Relaxed structures from a DFT study of a Ga dangling bond (backed by three N) near the interface of Al2O3 on Al0.25Ga0.75N(0001)

They can include metastable forms and reference structures, such as a clean host or a free molecule. Learned potentials proposed many of the starting structures, and made any amorphous part.

A reaction's end (Al71FGa56H5N75O79), relaxed in r2SCAN:
287
Lattice="11.4785 0 0 -0.4415 11.47 0 -0.3357 -0.4538 23.5157" pbc="T T T"
N 3.491 0.888 0.02
N 5.576 3.179 0.044
N 2.527 4.002 0.123
N 10.945 4.796 0.115
N 7.841 5.496 0.07
N 0.798 10.092 0.065
N 0.353 1.685 0.198
N 8.721 2.399 0.15
N 4.708 6.291 0.209
N 6.919 8.594 0.188
N 6.534 0.166 0.318
N 1.731 7.083 0.279
N 10.037 7.845 0.328
N 3.946 9.329 0.26
N 9.111 10.923 0.331
Al 5.173 1.461 0.729
Ga 2.179 2.182 0.722
Ga 10.471 3.008 0.749
Ga 7.347 3.721 0.685
Ga 4.32 4.465 0.768
Ga 1.216 5.256 0.802
Ga 9.567 6.001 0.809
Ga 6.537 6.764 0.781
Al 3.483 7.574 0.847
Ga 2.562 10.626 0.759
Ga 10.953 11.342 0.806
Al 8.28 0.722 0.88
Ga 0.351 8.355 0.852
Ga 8.664 9.094 0.9
Al 5.663 9.839 0.861
N 5.166 1.398 2.675
N 2.146 2.175 2.699
N 10.509 2.975 2.705
N 7.393 3.732 2.689
N 4.308 4.496 2.728
N 6.516 6.806 2.738
N 3.391 7.565 2.734
N 5.655 9.9 2.749
N 2.545 10.675 2.722
N 8.234 0.69 2.761
N 1.233 5.31 2.757
N 9.607 6.021 2.765
N 0.388 8.313 2.794
N 8.72 9.099 2.818
N 10.942 11.378 2.751
Al 6.497 0.192 3.341
Al 3.436 0.939 3.333
Ga 5.632 3.201 3.316
Ga 2.541 3.982 3.341
Ga 4.745 6.29 3.35
Ga 3.862 9.37 3.344
Ga 0.359 1.705 3.352
Ga 8.729 2.482 3.353
Ga 10.944 4.753 3.376
Ga 7.826 5.51 3.354
Al 1.676 7.051 3.373
Ga 10.063 7.814 3.381
Ga 6.947 8.587 3.403
Ga 0.802 10.123 3.396
Ga 9.157 10.9 3.393
N 6.517 0.191 5.246
N 3.398 0.908 5.251
N 0.306 1.731 5.313
N 8.778 2.487 5.318
N 5.637 3.226 5.275
N 2.537 3.986 5.296
N 10.923 4.717 5.338
N 7.807 5.558 5.309
N 4.789 6.326 5.308
N 1.66 7.046 5.271
N 10.03 7.853 5.333
N 3.833 9.397 5.296
N 0.82 10.139 5.345
N 6.987 8.575 5.356
N 9.165 10.852 5.351
Ga 8.28 0.694 5.929
Ga 5.166 1.445 5.896
Ga 2.092 2.202 5.943
Al 10.502 2.971 5.944
Ga 7.406 3.749 5.907
Ga 4.313 4.518 5.887
Ga 1.218 5.266 5.946
Ga 9.603 6.039 5.915
Al 6.524 6.819 5.903
Ga 3.423 7.592 5.913
Ga 0.343 8.337 5.934
Al 8.731 9.099 5.931
Ga 5.626 9.876 5.906
Al 2.547 10.644 5.921
Ga 11.384 -0.07 5.963
N 5.149 1.466 7.848
N 4.264 4.511 7.829
N 6.528 6.828 7.789
N 8.753 9.119 7.833
N 2.568 10.624 7.822
N -0.065 -0.038 7.929
N 8.28 0.729 7.906
N 2.049 2.24 7.923
N 10.498 2.923 7.856
N 7.429 3.726 7.859
N 1.249 5.242 7.922
N 9.619 6.033 7.857
N 3.428 7.638 7.867
N 0.348 8.329 7.882
N 5.579 9.885 7.855
Al 8.744 2.495 8.444
Ga 5.624 3.256 8.44
Ga 4.755 6.315 8.41
Ga 6.96 8.632 8.436
Ga 6.475 0.202 8.474
Ga 3.387 0.939 8.514
Al 0.325 1.705 8.55
Al 2.565 3.983 8.475
Ga 10.907 4.74 8.502
Ga 7.839 5.549 8.454
Ga 1.677 7.066 8.509
Ga 10.061 7.811 8.508
Al 3.851 9.391 8.469
Ga 0.813 10.106 8.529
Ga 9.194 10.898 8.506
N 8.763 2.53 10.334
N 4.769 6.298 10.329
N 6.439 0.216 10.448
N 5.597 3.294 10.375
N 2.641 3.993 10.381
N 7.819 5.578 10.392
N 6.942 8.719 10.37
N 3.859 9.431 10.367
N 3.363 0.909 10.484
N 0.29 1.695 10.503
N 10.873 4.719 10.471
N 1.694 7.044 10.484
N 10.067 7.793 10.455
N 0.864 10.057 10.486
N 9.194 10.926 10.497
Ga 8.241 0.75 10.861
Ga 7.384 3.785 10.943
Ga 1.231 5.215 10.895
Ga 5.112 1.545 11.043
Al 4.362 4.583 10.979
Ga 6.506 6.883 10.954
Ga 3.496 7.614 10.975
Ga 8.742 9.119 11.016
Al 5.598 9.913 10.986
Ga 2.076 2.248 11.077
Al 10.449 2.962 11.062
Al 2.563 10.617 11.12
Ga -0.029 -0.181 11.199
Ga 9.544 6.033 11.166
Ga 0.348 8.276 11.161
F 7.898 1.243 12.627
O 4.66 4.787 12.738
O 1.152 4.981 12.72
O 6.624 7.347 12.72
O 5.386 9.903 12.73
O 7.284 3.65 12.781
O 3.882 7.508 12.777
O 9.081 8.99 12.838
O 4.73 2.056 12.852
O 10.359 2.989 12.871
O 2.647 10.801 12.915
H 9.762 0.249 13.026
H 10.247 0.809 13.023
O 1.854 2.426 12.991
O 9.038 6.139 12.991
O -0.104 10.614 12.962
O 0.239 7.853 13.053
Al 5.664 3.45 13.62
Al 8.183 7.654 13.561
Al 8.608 2.776 13.746
Al 0.465 3.565 13.682
Al 5.352 8.281 13.698
Al 3.967 6.059 13.799
Al 0.827 6.354 13.79
Al 4.214 10.716 13.825
Al 3.308 2.183 13.992
Al 10.614 9.173 13.969
Al 1.172 11.146 14.206
O -0.364 5.312 14.595
O 2.396 6.182 14.658
O 5.528 0.395 14.834
O 4.145 3.557 14.847
Al 9.328 5.666 14.767
O 6.985 8.545 14.759
O 8.702 1.316 14.861
O 5.112 6.764 14.908
O 4.27 9.293 14.866
O 3.07 0.722 15.022
O 0.429 0.787 15.05
O 6.695 2.884 15.037
O 9.011 3.926 15.018
O 9.628 7.582 14.987
O 0.776 9.643 15.149
O 9.484 10.18 15.136
Al 10.172 0.431 15.345
O 0.865 3.335 15.409
Al 7.029 1.066 15.474
O 7.53 5.833 15.512
Al 8.009 9.525 15.868
Al 6.522 7.213 16.01
Al 7.516 4.11 16.157
Al -0.116 4.722 16.337
Al 4.493 0.753 16.362
Al 2.351 6.351 16.429
O 7.221 10.953 16.451
Al 0.588 1.906 16.566
Al 4.346 3.868 16.587
Al 4.045 9.025 16.557
O 2.529 8.095 16.748
O 9.749 5.664 16.817
Al 1.005 9.107 16.797
O 10.399 1.191 16.894
O 0.731 6.139 16.87
Al 9.669 7.449 16.903
O 8.002 8.134 16.982
O 6.138 1.337 17.057
O 3.811 2.275 17.134
O 5.938 4.406 17.211
O 5.321 7.935 17.221
O 3.265 5.116 17.295
O 10.818 8.767 17.308
O 3.946 10.654 17.303
O -0.201 3.392 17.556
O 8.495 3.675 17.656
Al 7.147 0.282 17.955
O 1.542 1.319 18.018
Al 9.622 2.361 17.956
O 1.578 9.801 18.384
Al 9.08 5.226 18.549
O 8.481 1.098 18.658
Al 3.258 2.224 18.812
O 9.732 7.104 18.862
Al 5.072 7.571 18.942
Al 5.894 4.532 19.034
Al 10.276 9.193 18.98
Al 1.524 -0.093 19.123
O 5.893 10.699 19.113
O 2.103 3.589 19.219
Al 2.928 5.214 19.247
O 8.68 10.008 19.204
Al 4.08 10.559 19.225
O -0.627 10.905 19.207
Al 0.275 3.354 19.345
O 4.655 5.907 19.3
O 3.747 8.717 19.274
O 1.686 6.553 19.359
O 3.41 0.521 19.489
O 10.553 2.057 19.504
O 4.788 3.186 19.527
O 10.642 4.831 19.501
Al 1.948 8.354 19.537
Al 9.848 0.38 19.562
O 7.527 5.108 19.566
Al -0.183 6.563 19.696
Al 7.107 9.593 19.724
O 6.497 8 19.808
O 0.12 8.417 19.962
O 1.587 -0.349 21.033
O 6.705 1.984 21.221
O 0.543 3.52 21.227
O 3.041 5.038 21.177
O 3.983 10.52 21.205
O 9.285 0.517 21.291
O 3.402 2.203 21.434
Al 5.22 2.849 21.411
O 5.789 4.671 21.429
O 2.045 8.577 21.356
O 8.925 3.76 21.474
Al 7.583 5.039 21.508
O 10.814 6.28 21.462
O 7.231 9.666 21.497
Al 3.187 0.374 21.554
O 8.014 6.833 21.604
O 4.82 7.55 21.602
O 10.015 9.189 21.623
Al 0.469 9.512 21.63
Al 10.584 4.457 21.711
Al 8.327 2.029 21.765
Al 2.235 3.554 21.755
Al 6.62 7.984 21.755
Al 4.465 5.806 21.857
Al 3.668 8.913 21.91
Al 9.624 7.452 22.015
Al 8.741 10.388 22.028
H 0.012 1.208 22.692
H 6.225 -0.305 22.808
H 1.361 6.652 22.774

A reaction's end (Al71FGa56H5N75O79), relaxed in r2SCAN:
287
Lattice="11.4785 0 0 -0.4415 11.47 0 -0.3357 -0.4538 23.5157" pbc="T T T"
N 3.491 0.888 0.02
N 5.576 3.179 0.044
N 2.528 4.002 0.123
N 10.945 4.796 0.115
N 7.841 5.496 0.07
N 0.799 10.092 0.065
N 0.353 1.685 0.198
N 8.721 2.399 0.15
N 4.708 6.291 0.208
N 6.919 8.594 0.188
N 6.534 0.166 0.318
N 1.731 7.083 0.279
N 10.037 7.845 0.328
N 3.946 9.329 0.26
N 9.111 10.923 0.331
Al 5.173 1.461 0.729
Ga 2.179 2.181 0.721
Ga 10.471 3.008 0.748
Ga 7.347 3.721 0.685
Ga 4.32 4.465 0.767
Ga 1.216 5.256 0.802
Ga 9.567 6.001 0.809
Ga 6.537 6.764 0.781
Al 3.483 7.574 0.846
Ga 2.562 10.626 0.759
Ga 10.953 11.342 0.806
Al 8.281 0.722 0.88
Ga 0.351 8.355 0.852
Ga 8.664 9.094 0.9
Al 5.663 9.839 0.861
N 5.166 1.398 2.675
N 2.146 2.175 2.699
N 10.509 2.975 2.705
N 7.393 3.732 2.689
N 4.309 4.496 2.728
N 6.516 6.806 2.738
N 3.391 7.565 2.733
N 5.655 9.9 2.749
N 2.545 10.675 2.722
N 8.234 0.69 2.761
N 1.233 5.31 2.757
N 9.607 6.021 2.765
N 0.388 8.313 2.794
N 8.72 9.099 2.818
N 10.942 11.378 2.751
Al 6.497 0.192 3.341
Al 3.436 0.939 3.333
Ga 5.632 3.201 3.316
Ga 2.541 3.982 3.341
Ga 4.745 6.29 3.35
Ga 3.862 9.37 3.344
Ga 0.359 1.705 3.352
Ga 8.729 2.482 3.353
Ga 10.944 4.753 3.376
Ga 7.827 5.509 3.354
Al 1.676 7.051 3.373
Ga 10.063 7.814 3.381
Ga 6.947 8.587 3.403
Ga 0.802 10.123 3.396
Ga 9.157 10.9 3.393
N 6.517 0.191 5.246
N 3.399 0.908 5.251
N 0.307 1.731 5.313
N 8.778 2.487 5.317
N 5.638 3.226 5.275
N 2.537 3.986 5.296
N 10.923 4.717 5.338
N 7.807 5.558 5.309
N 4.789 6.326 5.308
N 1.66 7.046 5.271
N 10.03 7.853 5.333
N 3.833 9.397 5.296
N 0.82 10.139 5.345
N 6.987 8.575 5.356
N 9.165 10.853 5.351
Ga 8.281 0.694 5.929
Ga 5.167 1.445 5.896
Ga 2.092 2.202 5.943
Al 10.502 2.971 5.944
Ga 7.407 3.749 5.907
Ga 4.313 4.518 5.887
Ga 1.218 5.266 5.946
Ga 9.603 6.039 5.915
Al 6.525 6.819 5.903
Ga 3.423 7.592 5.913
Ga 0.344 8.337 5.934
Al 8.731 9.099 5.931
Ga 5.626 9.876 5.906
Al 2.548 10.644 5.921
Ga 11.384 -0.07 5.963
N 5.15 1.466 7.848
N 4.264 4.511 7.829
N 6.529 6.828 7.789
N 8.754 9.119 7.833
N 2.569 10.624 7.822
N -0.064 -0.038 7.93
N 8.28 0.729 7.906
N 2.05 2.24 7.922
N 10.498 2.923 7.856
N 7.429 3.726 7.859
N 1.249 5.242 7.922
N 9.619 6.033 7.857
N 3.428 7.638 7.867
N 0.348 8.329 7.882
N 5.58 9.885 7.856
Al 8.744 2.495 8.444
Ga 5.624 3.256 8.44
Ga 4.756 6.315 8.41
Ga 6.96 8.632 8.437
Ga 6.475 0.202 8.475
Ga 3.388 0.939 8.514
Al 0.325 1.705 8.55
Al 2.566 3.983 8.475
Ga 10.907 4.74 8.502
Ga 7.839 5.549 8.455
Ga 1.677 7.066 8.509
Ga 10.061 7.811 8.508
Al 3.852 9.391 8.47
Ga 0.813 10.106 8.529
Ga 9.194 10.898 8.507
N 8.763 2.53 10.334
N 4.769 6.298 10.329
N 6.439 0.216 10.449
N 5.598 3.294 10.375
N 2.641 3.993 10.381
N 7.819 5.578 10.393
N 6.942 8.719 10.37
N 3.86 9.431 10.367
N 3.364 0.909 10.484
N 0.29 1.695 10.503
N 10.873 4.719 10.471
N 1.694 7.044 10.485
N 10.067 7.793 10.455
N 0.864 10.057 10.486
N 9.194 10.926 10.498
Ga 8.241 0.75 10.862
Ga 7.384 3.785 10.943
Ga 1.231 5.215 10.896
Ga 5.113 1.545 11.044
Al 4.362 4.583 10.979
Ga 6.506 6.883 10.954
Ga 3.497 7.614 10.975
Ga 8.743 9.119 11.017
Al 5.598 9.913 10.986
Ga 2.076 2.248 11.077
Al 10.449 2.961 11.062
Al 2.563 10.617 11.12
Ga -0.028 -0.181 11.199
Ga 9.544 6.033 11.166
Ga 0.348 8.276 11.161
F 7.903 1.238 12.629
O 4.661 4.787 12.738
O 1.152 4.981 12.72
O 6.624 7.346 12.72
O 5.387 9.903 12.731
O 7.284 3.646 12.781
O 3.882 7.508 12.777
O 9.081 8.99 12.838
O 4.731 2.056 12.852
O 10.36 2.989 12.872
O 2.648 10.801 12.915
H 9.756 0.255 13.039
H 10.261 0.797 13.04
O 1.854 2.426 12.991
O 9.038 6.139 12.991
O -0.103 10.614 12.962
O 0.239 7.853 13.053
Al 5.664 3.45 13.62
Al 8.183 7.655 13.561
Al 8.611 2.775 13.746
Al 0.465 3.565 13.682
Al 5.352 8.281 13.698
Al 3.967 6.059 13.799
Al 0.827 6.354 13.79
Al 4.215 10.716 13.825
Al 3.308 2.183 13.992
Al 10.614 9.174 13.969
Al 1.172 11.146 14.206
O -0.364 5.313 14.595
O 2.396 6.182 14.658
O 5.528 0.395 14.834
O 4.144 3.557 14.847
Al 9.328 5.667 14.767
O 6.985 8.545 14.759
O 8.702 1.318 14.863
O 5.112 6.764 14.908
O 4.27 9.293 14.866
O 3.069 0.722 15.022
O 0.429 0.787 15.049
O 6.693 2.885 15.038
O 9.011 3.927 15.018
O 9.628 7.583 14.987
O 0.776 9.643 15.148
O 9.484 10.18 15.136
Al 10.171 0.431 15.344
O 0.866 3.335 15.409
Al 7.028 1.067 15.474
O 7.53 5.834 15.513
Al 8.009 9.525 15.868
Al 6.522 7.213 16.01
Al 7.516 4.111 16.157
Al -0.116 4.722 16.337
Al 4.493 0.753 16.362
Al 2.351 6.351 16.43
O 7.221 10.953 16.451
Al 0.588 1.906 16.566
Al 4.346 3.868 16.587
Al 4.044 9.025 16.556
O 2.528 8.095 16.748
O 9.749 5.665 16.817
Al 1.005 9.108 16.796
O 10.399 1.191 16.894
O 0.731 6.138 16.871
Al 9.668 7.449 16.903
O 8.002 8.134 16.983
O 6.137 1.337 17.058
O 3.811 2.275 17.134
O 5.938 4.407 17.212
O 5.321 7.935 17.221
O 3.266 5.117 17.295
O 10.818 8.767 17.307
O 3.946 10.654 17.303
O -0.201 3.392 17.556
O 8.496 3.675 17.656
Al 7.147 0.282 17.954
O 1.542 1.319 18.019
Al 9.622 2.361 17.955
O 1.578 9.801 18.384
Al 9.08 5.226 18.549
O 8.481 1.098 18.658
Al 3.258 2.224 18.812
O 9.732 7.104 18.862
Al 5.072 7.571 18.942
Al 5.894 4.532 19.034
Al 10.276 9.193 18.98
Al 1.524 -0.093 19.123
O 5.892 10.699 19.113
O 2.103 3.589 19.219
Al 2.928 5.215 19.247
O 8.68 10.008 19.204
Al 4.08 10.559 19.225
O -0.627 10.906 19.208
Al 0.275 3.354 19.344
O 4.655 5.907 19.3
O 3.747 8.717 19.274
O 1.686 6.553 19.359
O 3.41 0.521 19.489
O 10.552 2.057 19.504
O 4.788 3.186 19.527
O 10.642 4.831 19.501
Al 1.948 8.354 19.537
Al 9.848 0.381 19.561
O 7.527 5.108 19.566
Al -0.183 6.563 19.695
Al 7.108 9.593 19.724
O 6.497 8 19.808
O 0.12 8.417 19.962
O 1.587 -0.349 21.033
O 6.705 1.984 21.221
O 0.543 3.52 21.227
O 3.041 5.038 21.177
O 3.983 10.52 21.204
O 9.285 0.517 21.29
O 3.402 2.203 21.434
Al 5.22 2.849 21.41
O 5.789 4.671 21.429
O 2.045 8.577 21.356
O 8.925 3.76 21.474
Al 7.584 5.039 21.508
O 10.814 6.28 21.462
O 7.232 9.666 21.497
Al 3.188 0.374 21.553
O 8.014 6.833 21.604
O 4.82 7.55 21.602
O 10.015 9.189 21.623
Al 0.469 9.512 21.63
Al 10.584 4.458 21.711
Al 8.327 2.029 21.765
Al 2.235 3.554 21.755
Al 6.62 7.984 21.755
Al 4.466 5.806 21.856
Al 3.668 8.913 21.91
Al 9.624 7.452 22.015
Al 8.741 10.388 22.028
H 0.012 1.208 22.692
H 6.225 -0.305 22.807
H 1.361 6.652 22.773

A reaction's end (Al71FGa56H5N75O79), relaxed in r2SCAN:
287
Lattice="11.4785 0 0 -0.4415 11.47 0 -0.3357 -0.4538 23.5157" pbc="T T T"
N 3.491 0.888 0.019
N 5.576 3.18 0.043
N 2.528 4.002 0.124
N 10.946 4.799 0.114
N 7.841 5.498 0.069
N 0.8 10.094 0.063
N 0.355 1.685 0.197
N 8.721 2.401 0.151
N 4.71 6.293 0.204
N 6.919 8.597 0.186
N 6.535 0.167 0.317
N 1.734 7.083 0.277
N 10.038 7.847 0.326
N 3.947 9.331 0.257
N 9.111 10.924 0.33
Al 5.173 1.46 0.728
Ga 2.181 2.181 0.722
Ga 10.473 3.009 0.746
Ga 7.347 3.722 0.686
Ga 4.321 4.466 0.766
Ga 1.218 5.256 0.802
Ga 9.568 6.003 0.808
Ga 6.538 6.766 0.779
Al 3.485 7.575 0.844
Ga 0.353 8.354 0.848
Ga 2.564 10.626 0.759
Ga 10.954 11.341 0.804
Al 8.282 0.722 0.88
Ga 8.665 9.095 0.899
Al 5.664 9.839 0.86
N 5.169 1.393 2.674
N 2.151 2.169 2.699
N 10.513 2.971 2.703
N 7.395 3.727 2.689
N 4.312 4.491 2.727
N 6.519 6.801 2.736
N 3.394 7.561 2.733
N 5.658 9.895 2.748
N 2.549 10.67 2.722
N 10.945 11.373 2.749
N 8.237 0.685 2.76
N 1.237 5.305 2.756
N 9.609 6.015 2.763
N 0.391 8.307 2.791
N 8.721 9.093 2.817
Al 6.5 0.185 3.34
Al 3.441 0.933 3.335
Ga 0.364 1.699 3.349
Ga 5.635 3.193 3.318
Ga 2.545 3.976 3.34
Ga 4.749 6.284 3.349
Ga 3.866 9.365 3.345
Ga 8.733 2.477 3.351
Ga 10.948 4.748 3.375
Ga 7.829 5.504 3.354
Al 1.679 7.045 3.371
Ga 10.067 7.808 3.378
Ga 6.948 8.581 3.403
Ga 0.805 10.116 3.392
Ga 9.161 10.893 3.39
N 6.521 0.178 5.243
N 3.407 0.897 5.254
N 0.315 1.722 5.309
N 8.785 2.476 5.314
N 5.643 3.211 5.279
N 2.543 3.976 5.295
N 10.928 4.706 5.336
N 7.81 5.546 5.309
N 4.795 6.313 5.308
N 1.663 7.035 5.27
N 10.034 7.838 5.33
N 3.84 9.387 5.299
N 0.826 10.126 5.339
N 9.171 10.839 5.346
N 6.987 8.562 5.356
Ga 8.285 0.68 5.923
Ga 5.176 1.428 5.904
Ga 2.1 2.191 5.943
Al 10.509 2.959 5.939
Ga 7.413 3.735 5.908
Ga 4.319 4.505 5.886
Ga 1.223 5.255 5.945
Ga 9.606 6.025 5.914
Al 6.529 6.806 5.906
Ga 3.428 7.579 5.909
Ga 0.347 8.327 5.932
Al 8.734 9.083 5.925
Ga 5.632 9.868 5.914
Al 2.55 10.632 5.921
Ga -0.087 -0.082 5.954
N 10.509 2.907 7.85
N 4.273 4.491 7.829
N 6.535 6.807 7.794
N 8.755 9.092 7.821
N 2.567 10.608 7.821
N -0.052 -0.051 7.915
N 8.29 0.706 7.892
N 5.167 1.44 7.861
N 2.063 2.225 7.924
N 7.439 3.703 7.861
N 1.256 5.224 7.922
N 9.621 6.01 7.858
N 3.433 7.619 7.859
N 0.35 8.316 7.882
N 5.586 9.877 7.868
Al 8.758 2.463 8.437
Ga 5.633 3.235 8.437
Ga 4.758 6.297 8.408
Ga 6.964 8.615 8.439
Ga 6.505 0.188 8.508
Ga 3.398 0.918 8.514
Al 0.336 1.689 8.54
Al 2.576 3.968 8.478
Ga 10.914 4.722 8.502
Ga 7.843 5.524 8.463
Ga 1.681 7.052 8.502
Ga 10.062 7.789 8.502
Al 3.851 9.373 8.462
Ga 0.812 10.093 8.536
Ga 9.206 10.873 8.483
N 8.793 2.495 10.317
N 4.766 6.275 10.327
N 5.613 3.266 10.375
N 2.658 3.978 10.389
N 7.817 5.537 10.414
N 10.065 7.756 10.449
N 6.938 8.695 10.374
N 3.841 9.406 10.35
N 9.224 10.87 10.434
N 6.485 0.202 10.504
N 3.377 0.885 10.487
N 0.307 1.682 10.493
N 10.884 4.703 10.475
N 1.692 7.029 10.474
N 0.851 10.045 10.503
Ga 7.411 3.72 10.916
Ga 1.243 5.203 10.892
Ga 8.32 0.71 10.953
Ga 5.127 1.516 11.043
Al 10.472 2.942 11.044
Al 4.389 4.559 10.983
Ga 6.5 6.858 10.951
Ga 3.491 7.589 10.98
Ga 8.749 9.094 10.998
Al 5.578 9.886 10.989
Ga 2.09 2.228 11.07
Ga 0.341 8.255 11.146
Al 2.553 10.593 11.122
Ga -0.053 -0.185 11.19
Ga 9.543 6.01 11.178
H 8.631 0.892 12.483
O 7.358 3.338 12.746
O 4.76 4.747 12.739
O 1.18 5.002 12.723
O 6.579 7.326 12.716
O 5.192 9.819 12.692
O 3.833 7.414 12.786
O 9.079 8.93 12.817
O 4.74 2.023 12.858
O 10.423 3.004 12.868
O 2.564 10.794 12.921
O 1.878 2.434 12.99
O 8.996 6.097 13.01
O 0.242 7.88 13.048
O -0.26 10.732 12.995
H 8.203 -0.048 13.196
Al 5.706 3.383 13.626
Al 8.136 7.633 13.551
Al 0.527 3.576 13.676
Al 5.278 8.243 13.698
F 7.238 10.784 13.703
Al 8.794 2.877 13.762
Al 3.971 5.972 13.821
Al 0.847 6.382 13.79
Al 4.139 10.702 13.846
Al 3.321 2.17 13.997
Al 10.57 9.184 13.959
Al 1.127 11.169 14.197
O -0.356 5.366 14.605
O 8.736 1.339 14.675
O 2.395 6.153 14.682
O 5.499 0.397 14.828
O 4.138 3.568 14.838
Al 9.34 5.718 14.809
O 6.939 8.505 14.758
O 5.086 6.732 14.924
O 4.23 9.277 14.885
O 3.065 0.709 15.015
O 9.602 7.605 14.986
O 0.431 0.814 15.072
O 6.688 2.904 15.082
O 9.042 3.97 15.069
O 0.753 9.656 15.128
O 9.493 10.189 15.139
Al 10.176 0.442 15.311
Al 7.041 1.048 15.421
O 0.862 3.36 15.41
O 7.523 5.842 15.532
Al 7.972 9.556 15.796
Al 6.497 7.215 16.016
Al 7.5 4.129 16.185
Al -0.119 4.746 16.339
Al 4.499 0.759 16.363
Al 2.348 6.35 16.447
O 7.274 11.02 16.426
Al 0.562 1.935 16.569
Al 4.351 3.875 16.588
Al 4.022 9.025 16.579
O 10.333 1.257 16.839
O 9.745 5.712 16.825
O 2.503 8.101 16.754
Al 0.989 9.127 16.782
O 0.738 6.13 16.917
Al 9.633 7.498 16.909
O 6.144 1.34 17.031
O 7.979 8.194 16.97
O 3.812 2.281 17.131
O 5.932 4.423 17.232
O 5.301 7.932 17.228
O 3.273 5.121 17.307
O 10.811 8.784 17.308
O 3.945 10.663 17.306
O -0.211 3.413 17.557
O 8.492 3.709 17.671
Al 7.159 0.306 17.942
O 1.522 1.335 18.009
Al 9.61 2.391 17.968
O 1.571 9.819 18.372
Al 9.075 5.261 18.558
O 8.477 1.125 18.672
Al 3.258 2.239 18.81
O 9.716 7.134 18.875
Al 5.066 7.581 18.953
Al 10.272 9.213 18.982
Al 1.52 -0.077 19.113
Al 5.888 4.546 19.054
O 5.898 10.715 19.094
O 2.101 3.598 19.219
O 8.68 10.032 19.217
Al 4.084 10.577 19.221
O -0.632 10.928 19.194
Al 0.274 3.372 19.343
Al 2.923 5.225 19.252
O 4.649 5.919 19.32
O 3.744 8.735 19.267
O 1.689 6.569 19.372
O 3.402 0.534 19.481
O 10.555 2.071 19.499
O 4.785 3.192 19.531
O 10.638 4.851 19.499
Al 1.946 8.372 19.528
Al 9.844 0.397 19.568
O 7.523 5.129 19.576
Al -0.183 6.582 19.691
Al 7.105 9.609 19.72
O 6.497 8.014 19.806
O 0.12 8.436 19.957
O 1.581 -0.338 21.028
O 6.705 1.99 21.223
O 0.541 3.533 21.225
O 3.037 5.041 21.182
O 3.984 10.533 21.198
O 9.29 0.529 21.297
O 3.399 2.208 21.436
Al 5.219 2.852 21.416
O 5.788 4.675 21.426
O 2.047 8.593 21.35
O 8.925 3.769 21.473
Al 7.583 5.048 21.512
O 10.816 6.293 21.46
O 7.226 9.679 21.496
Al 3.182 0.381 21.552
O 8.013 6.843 21.607
O 4.819 7.56 21.598
O 10.015 9.198 21.622
Al 0.469 9.52 21.628
Al 10.584 4.47 21.711
Al 8.326 2.037 21.767
Al 2.232 3.558 21.757
Al 6.62 7.995 21.754
Al 4.465 5.813 21.85
Al 3.668 8.924 21.907
Al 9.624 7.461 22.014
Al 8.739 10.396 22.025
H 0.014 1.209 22.69
H 6.226 -0.305 22.807
H 1.363 6.651 22.771
